Relaxed structures from a DFT study of interstitial O in amorphous InGaZnO4 of low density (5.53 g/cm³)

They can include metastable forms and reference structures, such as a clean host or a free molecule. Learned potentials proposed many of the starting structures, and made any amorphous part.

A periodic cell (Ga24In24O97Zn24, charge -2), relaxed in HSE06:
169
Lattice="13.2654 0 0 0 13.2654 0 0 0 13.2654" pbc="T T T"
In 7.623 1.796 0.048
O 11.372 3.014 0.2
Ga 2.844 1.723 0.289
O 2.817 5.632 0.255
Zn 10.446 9.537 0.621
Zn 13.14 2.238 0.714
O 5.558 4.179 0.816
O 6.778 8.763 0.873
O 6.305 0.458 1.049
O 8.789 10.768 0.979
O 3.696 8.492 1.064
O 7.976 5.773 1.232
Zn 9.974 5.975 1.243
O 4.185 11.951 1.201
O 1.958 0.389 1.293
Ga 2.332 11.813 1.326
In 10.071 12.438 1.267
In 5.072 9.979 1.381
Zn 3.774 4.638 1.598
O 3.213 2.793 1.722
O 12.143 12.541 1.718
O 8.184 2.842 1.765
Zn 10.218 3.057 1.846
Ga 7.084 4.311 1.816
Ga 7.602 7.465 1.827
O 9.46 7.833 1.772
O 11.331 9.777 2.309
Ga 5.459 12.997 2.494
O 10.224 1.268 2.599
O 0.148 2.141 2.642
O 10.726 4.782 2.562
O 1.475 10.968 2.693
Zn 3.371 7.694 2.777
Zn 8.088 10.724 2.806
O 6.186 11.21 2.937
O 4.112 5.92 2.968
Zn 12.77 10.878 2.964
In 2.307 1.525 3.066
Ga 10.272 8.629 3.235
In 12.083 0.696 3.342
O 9.234 12.241 3.304
O 6.687 7.354 3.42
O 3.954 9.919 3.444
O 3.98 0.303 3.528
O 6.713 4.529 3.659
In 8.506 0.917 3.836
O 6.495 0.537 3.982
Ga 5.56 6.009 4.033
O 8.812 9.398 4.015
O 11.31 7.401 4.133
Ga 11.043 5.558 4.157
Ga 2.088 9.9 4.17
O 2.361 8.032 4.355
Zn 0.047 3.159 4.522
Ga 5.263 10.601 4.51
O 12.24 12.272 4.501
O 0.127 9.742 4.592
O 1.826 2.441 4.768
O 8.981 2.711 4.923
Ga 8.046 4.302 4.924
Zn 7.482 8.337 4.897
Zn 10.282 11.786 4.924
O 9.371 5.63 4.983
Ga 4.974 0.418 5.1
O 11.924 1.889 5.125
O 12.444 4.825 5.105
O 6.004 9.394 5.624
O 4.915 6.3 5.702
In 12.197 8.475 5.712
O 2.147 11.078 5.658
O 9.433 0.182 5.83
O 1.923 5.045 5.848
O 4.939 11.954 5.753
O 10.912 10.302 5.933
Ga 10.35 1.859 5.962
In 0.069 11.349 6.028
In 2.938 6.949 6.068
O 4.505 1.8 6.158
In 2.951 3.297 6.279
O 7.247 4.59 6.52
Ga 0.254 5.457 6.5
O 0.392 7.268 6.584
O 7.798 7.498 6.617
Ga 9.296 6.495 6.669
O 10.682 7.684 7.083
In 3.632 10.851 7.144
O 3.003 8.79 7.329
Zn 5.785 5.647 7.351
O 7.161 1.846 7.505
O 1.51 2.434 7.522
Zn 8.508 0.428 7.582
In 6.43 8.859 7.608
In 10.063 9.579 7.646
O 12.994 9.877 7.57
Ga 5.434 2.372 7.698
O 4.517 3.984 7.685
O 9.824 5.093 7.712
O 9.98 2.103 7.755
O 13.026 12.488 7.844
In 8.384 3.547 7.939
Zn 1.095 8.589 7.854
O 8.131 10.023 7.954
O 2.933 6.189 8.097
O 12.966 4.825 8.175
O 2.774 12.386 8.244
In 1.22 0.575 8.345
O 5.088 10.194 8.559
O 5.626 7.202 8.654
Ga 0.67 3.429 8.865
Ga 12.635 11.033 8.993
O 4.831 1.526 9.187
O 7.936 12.88 9.226
Zn 3.524 4.779 9.292
In 11.096 5.494 9.251
In 3.424 7.784 9.272
O 10.858 10.592 9.282
Zn 11.046 2.13 9.442
O 7.228 4.201 9.415
O 13.028 1.924 9.499
Zn 7.897 10.888 9.584
O 1.4 8.617 9.738
Zn 6.263 0.457 9.76
O 2.116 3.551 9.977
Ga 3.204 12.44 10.032
O 2.126 0.637 10.307
O 11.722 7.22 10.277
O 10.929 3.816 10.418
O 9.223 6.175 10.472
Zn 6.218 7.452 10.545
O 10.217 0.868 10.624
Zn 3.713 2.17 10.601
O 4.981 12.387 10.563
O 7.008 9.293 10.663
In 5.058 10.233 10.724
O 2.976 10.763 10.744
O 0.013 11.089 10.708
O 2.553 6.36 10.836
Ga 7.95 4.926 10.885
In 0.477 7.092 10.908
O 4.405 8.272 11.097
Ga 8.734 13.21 11.106
Zn 0.665 1.534 11.229
Zn 10.519 10.527 11.16
O 4.264 4.004 11.254
O 8.701 11.371 11.297
Ga 1.414 10.033 11.361
O 7.054 0.629 11.621
O 0.134 5.153 11.562
O 6.547 5.957 11.632
Ga 10.307 7.192 11.552
In 2.103 4.546 11.915
O 9.774 8.853 12.129
O 7.458 3.57 12.167
Zn 11.689 4.475 12.159
O 4.036 1.191 12.333
Zn 10.868 1.513 12.316
Ga 5.734 4.408 12.265
O 1.212 8.473 12.347
O 12.718 0.809 12.529
In 3.103 7.494 12.641
In 7.753 9.891 12.6
O 1.441 2.647 12.723
O 5.8 10.805 12.706
In 5.345 12.859 12.656
O 10.873 6.097 12.874
O 11.139 11.173 12.853
O 1.486 11.246 13.034
In 12.924 12.095 12.973
O 9.316 0.519 13.103
